Relaxed structures: R-3m GeSb2Te4(0001) on P3221 SiO2(10-10)

7 cells of GeSb2Te4(0001) on 4 of SiO2(10-10), with [5-4-10] along [0001]; the film is strained by −0.1% and −4.5% in the plane and +2.5% along its normal. The learned potential PET-MAD placed the film on the substrate, for up to three pairs of terminations. DFT then relaxed up to 6 Å on each side of the interface, with the rest of the substrate held and the rest of the film rigid, and the same atoms of each slab alone.

The strained slab of R-3m GeSb2Te4(0001) alone (14 Ge, 28 Sb and 56 Te atoms), relaxed in r2SCAN+rVV10:
98
Lattice="0 10.7655 0 -9.748 -5.3827 0 0 0 38.4" pbc="T T F"
Te -3.561 -1.207 6.658
Te -7.739 -0.438 6.658
Te -0.776 1.869 6.658
Te -4.954 2.638 6.658
Te -9.131 3.407 6.658
Te -2.169 5.714 6.658
Te -6.346 6.483 6.658
Sb -8.219 -2.775 8.398
Sb -1.256 -0.468 8.398
Sb -5.433 0.301 8.398
Sb -9.611 1.07 8.398
Sb -2.648 3.377 8.398
Sb -6.826 4.146 8.398
Sb -4.041 7.221 8.398
Te -5.927 -2.043 10.457
Te -3.142 1.033 10.457
Te -7.32 1.801 10.457
Te -0.357 4.108 10.457
Te -4.535 4.877 10.457
Te -8.712 5.646 10.457
Te -1.749 7.953 10.457
Ge -3.634 -1.326 12.149
Ge -7.812 -0.557 12.149
Ge -0.849 1.75 12.149
Ge -5.027 2.518 12.149
Ge -9.205 3.287 12.149
Ge -2.242 5.594 12.149
Ge -6.419 6.363 12.149
Te -8.283 -2.872 13.873
Te -1.32 -0.565 13.873
Te -5.498 0.204 13.873
Te -9.676 0.973 13.873
Te -2.713 3.28 13.873
Te -6.891 4.049 13.873
Te -4.105 7.125 13.873
Sb -5.969 -2.113 15.93
Sb -3.183 0.963 15.93
Sb -7.361 1.732 15.93
Sb -0.398 4.039 15.93
Sb -4.576 4.808 15.93
Sb -8.754 5.577 15.93
Sb -1.791 7.884 15.93
Te -3.66 -1.362 17.672
Te -7.838 -0.593 17.672
Te -0.875 1.714 17.672
Te -5.053 2.483 17.672
Te -9.231 3.252 17.672
Te -2.268 5.559 17.672
Te -6.446 6.328 17.672
Te -8.249 -2.817 20.726
Te -1.286 -0.51 20.726
Te -5.464 0.259 20.726
Te -9.642 1.028 20.726
Te -2.679 3.335 20.726
Te -6.857 4.104 20.726
Te -4.072 7.18 20.726
Sb -5.941 -2.072 22.467
Sb -3.156 1.004 22.467
Sb -7.333 1.773 22.467
Sb -0.37 4.08 22.467
Sb -4.548 4.849 22.467
Sb -8.726 5.618 22.467
Sb -1.763 7.925 22.467
Te -3.627 -1.31 24.523
Te -7.805 -0.541 24.523
Te -0.842 1.766 24.523
Te -5.019 2.535 24.523
Te -9.197 3.304 24.523
Te -2.234 5.611 24.523
Te -6.412 6.38 24.523
Ge -8.276 -2.864 26.248
Ge -1.313 -0.557 26.248
Ge -5.491 0.212 26.248
Ge -9.669 0.981 26.248
Ge -2.706 3.287 26.248
Ge -6.884 4.056 26.248
Ge -4.098 7.132 26.248
Te -5.983 -2.137 27.94
Te -3.198 0.939 27.94
Te -7.375 1.708 27.94
Te -0.413 4.015 27.94
Te -4.59 4.784 27.94
Te -8.768 5.553 27.94
Te -1.805 7.86 27.94
Sb -3.682 -1.403 30.001
Sb -7.859 -0.634 30.001
Sb -0.897 1.672 30.001
Sb -5.074 2.441 30.001
Sb -9.252 3.21 30.001
Sb -2.289 5.517 30.001
Sb -6.467 6.286 30.001
Te -8.347 -2.974 31.742
Te -1.384 -0.667 31.742
Te -5.562 0.102 31.742
Te -9.74 0.871 31.742
Te -2.777 3.178 31.742
Te -6.954 3.947 31.742
Te -4.169 7.023 31.742

The interface (14 Ge, 120 O, 28 Sb, 60 Si and 56 Te atoms), relaxed in r2SCAN+rVV10:
278
Lattice="0 10.7655 0 -9.748 -5.3827 0 0 0 60.48" pbc="T T F"
O -8.764 -1.437 6.649
O -3.89 -1.437 6.649
O -8.764 3.946 6.649
O -3.89 3.946 6.649
O -6.995 0.761 6.887
O -2.122 0.761 6.887
O -6.995 6.143 6.887
O -2.122 6.143 6.887
Si -8.28 -0.218 7.438
Si -3.406 -0.218 7.438
Si -8.28 5.165 7.438
Si -3.406 5.165 7.438
O -9.342 -4.351 7.744
O -9.342 1.032 7.744
O -4.468 1.032 7.744
Si -5.91 1.584 7.656
Si -1.036 1.584 7.656
O -4.468 6.415 7.744
Si -5.91 6.967 7.656
Si -1.036 6.967 7.656
O -6.19 -2.581 8.6
O -6.19 2.802 8.6
O -1.316 2.802 8.6
O -1.316 8.185 8.6
O -7.778 -0.52 9.002
O -2.904 -0.52 9.002
O -7.778 4.863 9.002
O -2.904 4.863 9.002
Si -7.112 -1.796 9.697
Si -7.112 3.586 9.697
Si -2.238 3.586 9.697
Si -2.238 8.969 9.697
O -8.122 -2.913 10.272
O -8.122 2.47 10.272
O -3.248 2.47 10.272
O -3.248 7.852 10.272
O -6.176 -1.223 10.884
O -6.176 4.16 10.884
O -1.302 4.16 10.884
O -1.302 9.543 10.884
O -5.216 1.18 11.407
O -0.342 1.18 11.407
O -5.216 6.563 11.407
O -0.342 6.563 11.407
Si -8.619 -3.581 11.652
Si -8.619 1.802 11.652
Si -3.745 1.802 11.652
Si -3.745 7.185 11.652
Si -6.179 0 11.953
Si -1.305 0 11.953
Si -6.179 5.383 11.953
Si -1.305 5.383 11.953
O -7.656 0.604 12.179
O -2.782 0.604 12.179
O -7.656 5.987 12.179
O -2.782 5.987 12.179
O -8.641 -2.398 12.747
O -8.641 2.984 12.747
O -3.767 2.984 12.747
O -3.767 8.367 12.747
O -5.636 -0.604 13.345
O -5.636 4.779 13.345
O -0.762 4.779 13.345
O -0.762 10.161 13.345
Si -9.575 -1.794 13.913
Si -4.701 -1.794 13.913
Si -9.575 3.589 13.913
Si -4.701 3.589 13.913
O -5.636 -2.984 14.481
O -5.636 2.398 14.481
O -0.762 2.398 14.481
O -0.762 7.781 14.481
O -8.641 -1.19 15.079
O -3.767 -1.19 15.079
O -8.641 4.193 15.079
O -3.767 4.193 15.079
O -7.656 -4.193 15.648
O -7.656 1.19 15.648
O -2.782 1.19 15.648
O -2.782 6.573 15.648
Si -6.179 1.794 15.874
Si -1.305 1.794 15.874
Si -6.179 7.177 15.874
Si -1.305 7.177 15.874
Si -8.616 0 16.174
Si -3.742 0 16.174
Si -8.616 5.383 16.174
Si -3.742 5.383 16.174
O -5.219 0.604 16.4
O -0.345 0.604 16.4
O -5.219 5.987 16.4
O -0.345 5.987 16.4
O -6.204 -2.398 16.968
O -6.204 2.984 16.968
O -1.33 2.984 16.968
O -1.33 8.367 16.968
O -8.073 -0.604 17.566
O -3.199 -0.604 17.566
O -8.073 4.779 17.566
O -3.199 4.779 17.566
Si -7.138 -1.794 18.134
Si -7.138 3.588 18.134
Si -2.264 3.588 18.134
Si -2.264 8.971 18.134
O -8.073 -2.984 18.702
O -8.073 2.398 18.702
O -3.199 2.398 18.702
O -3.199 7.781 18.702
O -6.204 -1.19 19.3
O -6.204 4.193 19.3
O -1.33 4.193 19.3
O -1.33 9.575 19.3
O -5.219 1.19 19.869
O -0.345 1.19 19.869
O -5.219 6.573 19.869
O -0.345 6.573 19.869
Si -8.616 -3.588 20.095
Si -8.616 1.794 20.095
Si -3.742 1.794 20.095
Si -3.742 7.177 20.095
Si -6.179 0 20.395
Si -1.305 0 20.395
Si -6.179 5.383 20.395
Si -1.305 5.383 20.395
O -7.656 0.604 20.62
O -2.782 0.604 20.62
O -7.656 5.987 20.62
O -2.782 5.987 20.62
O -8.641 -2.398 21.189
O -8.641 2.984 21.189
O -3.767 2.984 21.189
O -3.767 8.367 21.189
O -5.63 -0.603 21.789
O -5.616 4.801 21.787
O -0.74 4.806 21.788
O -0.753 10.156 21.784
Si -4.732 -1.828 22.346
Si -4.697 3.598 22.349
Si -9.56 -1.771 22.355
Si -9.595 3.559 22.358
O -5.685 -3.02 22.867
O -5.665 2.437 22.911
O -0.815 7.757 22.902
O -0.769 2.472 22.95
O -8.625 -1.178 23.531
O -3.762 4.178 23.532
O -3.845 -1.296 23.584
O -8.682 4.093 23.574
O -2.856 1.144 23.671
O -7.707 6.477 23.874
O -7.678 1.205 24.03
Si -1.43 1.719 24.2
O -2.803 6.561 24.151
Si -6.258 7.09 24.221
Si -6.21 1.813 24.289
Si -1.323 7.175 24.319
Si -3.753 0.059 24.457
Si -8.617 0.037 24.605
Si -8.688 5.391 24.558
Si -3.775 5.369 24.628
O -0.471 0.499 24.651
O -5.228 0.623 24.768
O -5.267 5.951 24.79
O -0.357 5.988 24.842
O -6.431 -2.55 25.383
O -1.785 2.732 25.41
O -6.335 2.989 25.399
O -1.35 8.385 25.401
O -2.941 -0.276 25.82
O -8.015 -0.586 25.986
O -3.29 4.74 26.048
O -8.058 4.889 25.975
Si -7.784 -2.184 26.196
O -8.985 -3.14 26.297
Si -2.935 3.195 26.431
Si -7.474 3.454 26.45
Si -2.337 9.127 26.436
O -4.069 2.272 26.937
O -8.538 2.417 26.922
O -3.488 8.278 27.08
Te -0.676 9.923 28.35
Te -4.618 0.068 28.618
Te -7.202 -2.949 28.718
Te -8.716 0.772 28.715
Te -1.579 3.169 28.737
Te -6.006 3.92 28.659
Te -3.198 6.751 28.725
Sb -2.302 0.713 30.24
Sb -0.915 7.665 30.305
Sb -4.922 -2.248 30.364
Sb -6.404 1.548 30.391
Sb -8.974 -1.453 30.542
Sb -3.406 4.58 30.596
Sb -7.731 5.272 30.673
Te -8.332 3.005 32.495
Te -1.35 5.293 32.512
Te -5.574 6.032 32.458
Te -9.738 -3.968 32.646
Te -6.907 -0.836 32.555
Te -2.741 9.144 32.572
Te -4.146 2.123 32.654
Ge -7.406 -3.227 34.26
Ge -4.621 -0.151 34.26
Ge -8.799 0.618 34.26
Ge -1.836 2.925 34.26
Ge -6.014 3.694 34.26
Ge -3.229 6.77 34.26
Ge -0.444 9.846 34.26
Te -5.092 -2.466 35.985
Te -9.27 -1.696 35.985
Te -2.307 0.61 35.985
Te -6.485 1.379 35.985
Te -3.7 4.455 35.985
Te -7.877 5.224 35.985
Te -0.915 7.531 35.985
Sb -9.741 -4.013 38.041
Sb -6.956 -0.937 38.041
Sb -4.17 2.138 38.041
Sb -8.348 2.908 38.041
Sb -1.385 5.214 38.041
Sb -5.563 5.983 38.041
Sb -2.778 9.059 38.041
Te -7.433 -3.263 39.783
Te -4.647 -0.187 39.783
Te -8.825 0.582 39.783
Te -1.862 2.889 39.783
Te -6.04 3.658 39.783
Te -3.255 6.734 39.783
Te -0.47 9.81 39.783
Te -5.059 -2.41 42.838
Te -9.236 -1.641 42.838
Te -2.273 0.666 42.838
Te -6.451 1.435 42.838
Te -3.666 4.51 42.838
Te -7.844 5.279 42.838
Te -0.881 7.586 42.838
Sb -9.713 -3.972 44.579
Sb -6.928 -0.897 44.579
Sb -4.143 2.179 44.579
Sb -8.32 2.948 44.579
Sb -1.357 5.255 44.579
Sb -5.535 6.024 44.579
Sb -2.75 9.1 44.579
Te -7.399 -3.21 46.635
Te -4.614 -0.134 46.635
Te -8.792 0.635 46.635
Te -1.829 2.941 46.635
Te -6.006 3.711 46.635
Te -3.221 6.786 46.635
Te -0.436 9.862 46.635
Ge -5.085 -2.458 48.36
Ge -9.263 -1.689 48.36
Ge -2.3 0.618 48.36
Ge -6.478 1.387 48.36
Ge -3.693 4.463 48.36
Ge -7.871 5.232 48.36
Ge -0.908 7.539 48.36
Te -6.97 -0.961 50.052
Te -0.007 1.346 50.052
Te -4.185 2.115 50.052
Te -8.362 2.884 50.052
Te -1.4 5.191 50.052
Te -5.577 5.959 50.052
Te -2.792 9.035 50.052
Sb -7.454 -3.304 52.112
Sb -4.669 -0.228 52.112
Sb -8.847 0.541 52.112
Sb -1.884 2.848 52.112
Sb -6.061 3.617 52.112
Sb -3.276 6.693 52.112
Sb -0.491 9.768 52.112
Te -5.156 -2.567 53.853
Te -9.334 -1.798 53.853
Te -2.371 0.508 53.853
Te -6.549 1.277 53.853
Te -3.764 4.353 53.853
Te -7.941 5.122 53.853
Te -0.979 7.429 53.853
